Relaxed crystal structures

Na2MgH4 (I4/mmm), relaxed in r2SCAN+rVV10:
{"group": "I4/mmm", "cell": {"a": 3.749, "c": 11.989}, "sites": [["Na", "4e", 0, 0, 0.3514], ["Mg", "2a", 0, 0, 0], ["H", "4c", 0, 0.5, 0], ["H", "4e", 0, 0, 0.1647]]}

Ca(NH2)2 (I41/amd), relaxed in r2SCAN+rVV10:
{"group": "I4_1/amd", "origin": 1, "cell": {"a": 5.076, "c": 10.405}, "sites": [["Ca", "4a", 0, 0, 0], ["N", "8e", 0, 0, 0.7645], ["H", "16h", 0, 0.159, 0.704]]}

(NH4)2Se4 (C2), relaxed in r2SCAN+rVV10:
{"group": "C2", "cell": {"a": 11.113, "b": 5.964, "c": 6.405, "beta": 108.08}, "sites": [["Se", "4c", 0.0398, 0.1853, 0.6938], ["Se", "4c", 0.1723, 0.5, 0.8231], ["N", "4c", 0.1289, 0.6568, 0.3005], ["H", "4c", 0.0307, 0.667, 0.2493], ["H", "4c", 0.1581, 0.6168, 0.4667], ["H", "4c", 0.1717, 0.8032, 0.27], ["H", "4c", 0.1535, 0.5331, 0.2096]]}

(NH4)2S4 (C2), relaxed in r2SCAN+rVV10:
{"group": "C2", "cell": {"a": 10.865, "b": 5.761, "c": 6.146, "beta": 109.27}, "sites": [["S", "4c", 0.0353, 0.217, 0.6778], ["S", "4c", 0.1599, 0.4963, 0.805], ["N", "4c", 0.1313, 0.6728, 0.2904], ["H", "4c", 0.0309, 0.6915, 0.2412], ["H", "4c", 0.1618, 0.6243, 0.4628], ["H", "4c", 0.1799, 0.8205, 0.2627], ["H", "4c", 0.1505, 0.5447, 0.1892]]}

(NH4)2(I2)I2 (C2/m), relaxed in r2SCAN+rVV10:
{"group": "C2/m", "cell": {"a": 9.727, "b": 8.898, "c": 8.78, "beta": 131.61}, "sites": [["I", "4i", 0.3741, 0, 0.205], ["I", "4i", 0.828, 0, 0.444], ["N", "4g", 0, 0.2481, 0], ["H", "8j", 0.1125, 0.1815, 0.1053], ["H", "8j", 0.9689, 0.3156, 0.0696]]}

(NH4)2(Br3)Br (P-42m), relaxed in r2SCAN+rVV10:
{"group": "P-42m", "cell": {"a": 4.156, "c": 12.326}, "sites": [["Br", "1a", 0, 0, 0], ["Br", "1c", 0, 0, 0.5], ["Br", "2g", 0, 0, 0.2932], ["N", "2h", 0.5, 0.5, 0.157], ["H", "4n", 0.3559, 0.3559, 0.1093], ["H", "4n", 0.357, 0.357, 0.7943]]}

(NH4)2(Br3)Br (I4/mmm), relaxed in r2SCAN+rVV10:
{"group": "I4/mmm", "cell": {"a": 6.233, "c": 11.998}, "sites": [["Br", "4e", 0, 0, 0.1471], ["Br", "4e", 0, 0, 0.3974], ["N", "4d", 0, 0.5, 0.25], ["H", "16n", 0, 0.3635, 0.2014]]}

(NH4)2(Br3)Br (Cmce), relaxed in r2SCAN+rVV10:
{"group": "Cmce", "cell": {"a": 8.804, "b": 8.869, "c": 11.879}, "sites": [["Br", "8f", 0, 0.0483, 0.3541], ["Br", "8f", 0, 0.0215, 0.1021], ["N", "8e", 0.25, 0.2955, 0.25], ["H", "16g", 0.1802, 0.2279, 0.2982], ["H", "16g", 0.3168, 0.3636, 0.3]]}

(NH4)2(Br3)Br (P2221), relaxed in r2SCAN+rVV10:
{"group": "P222_1", "cell": {"a": 4.129, "b": 4.153, "c": 24.252}, "sites": [["N", "4e", 0.3008, 0.4969, 0.0801], ["H", "4e", 0.1539, 0.3493, 0.1037], ["H", "4e", 0.1584, 0.353, 0.9436], ["H", "4e", 0.4432, 0.3667, 0.894], ["H", "4e", 0.4467, 0.3571, 0.0552], ["Br", "2a", 0.7965, 0, 0], ["Br", "2c", 0, 0.9958, 0.25], ["Br", "4e", 0.1943, 0.0017, 0.3497]]}

(NH4)2(Br3)Br (P4/nmm), relaxed in r2SCAN+rVV10:
{"group": "P4/nmm", "origin": 2, "cell": {"a": 5.896, "c": 12.417}, "sites": [["Br", "2c", 0.25, 0.25, 0.9877], ["Br", "2c", 0.25, 0.25, 0.2929], ["Br", "2c", 0.25, 0.25, 0.5118], ["Br", "2c", 0.25, 0.25, 0.7075], ["N", "4f", 0.75, 0.25, 0.1588], ["H", "8i", 0.25, 0.6072, 0.207], ["H", "8i", 0.25, 0.6062, 0.8886]]}

(NH4)2(Br3)Br (I4mm), relaxed in r2SCAN+rVV10:
{"group": "I4mm", "cell": {"a": 6.134, "c": 36.937}, "sites": [["Br", "2a", 0, 0, 0.0409], ["Br", "2a", 0, 0, 0.1469], ["Br", "2a", 0, 0, 0.2267], ["Br", "2a", 0, 0, 0.2917], ["Br", "2a", 0, 0, 0.3738], ["Br", "2a", 0, 0, 0.468], ["Br", "2a", 0, 0, 0.5708], ["Br", "2a", 0, 0, 0.6569], ["Br", "2a", 0, 0, 0.7211], ["Br", "2a", 0, 0, 0.8034], ["Br", "2a", 0, 0, 0.8862], ["Br", "2a", 0, 0, 0.9515], ["N", "4b", 0, 0.5, 0.0008], ["N", "4b", 0, 0.5, 0.112], ["N", "4b", 0, 0.5, 0.3379], ["H", "8d", 0.3617, 0, 0.0166], ["H", "8d", 0.3607, 0, 0.1279], ["H", "8d", 0.3605, 0, 0.3537], ["H", "8d", 0.3591, 0, 0.4852], ["H", "8d", 0.3612, 0, 0.5962], ["H", "8d", 0.3627, 0, 0.8219]]}

(NH4)2S4 (I-42d), relaxed in r2SCAN+rVV10:
{"group": "I-42d", "cell": {"a": 10.437, "c": 13.634}, "sites": [["S", "16e", 0.2638, 0.0613, 0.0497], ["S", "16e", 0.3954, 0.1536, 0.1394], ["N", "8c", 0, 0, 0.1626], ["N", "8d", 0.7222, 0.25, 0.125], ["H", "16e", 0.0805, 0.0198, 0.1204], ["H", "16e", 0.0177, 0.9198, 0.2066], ["H", "16e", 0.7811, 0.2575, 0.0635], ["H", "16e", 0.6669, 0.1694, 0.1181]]}

(NH4)2S4 (P21212), relaxed in r2SCAN+rVV10:
{"group": "P2_12_12", "cell": {"a": 7.785, "b": 7.747, "c": 6.64}, "sites": [["S", "4c", 0.1672, 0.2465, 0.176], ["S", "4c", -0.0152, 0.1328, 0.3598], ["N", "2a", 0, 0, 0.8458], ["N", "2b", 0, 0.5, -0.1577], ["H", "4c", 0.0664, 0.0871, -0.0613], ["H", "4c", 0.0863, 0.9337, 0.758], ["H", "4c", 0.0551, 0.4082, -0.0619], ["H", "4c", 0.0953, 0.5591, 0.76]]}
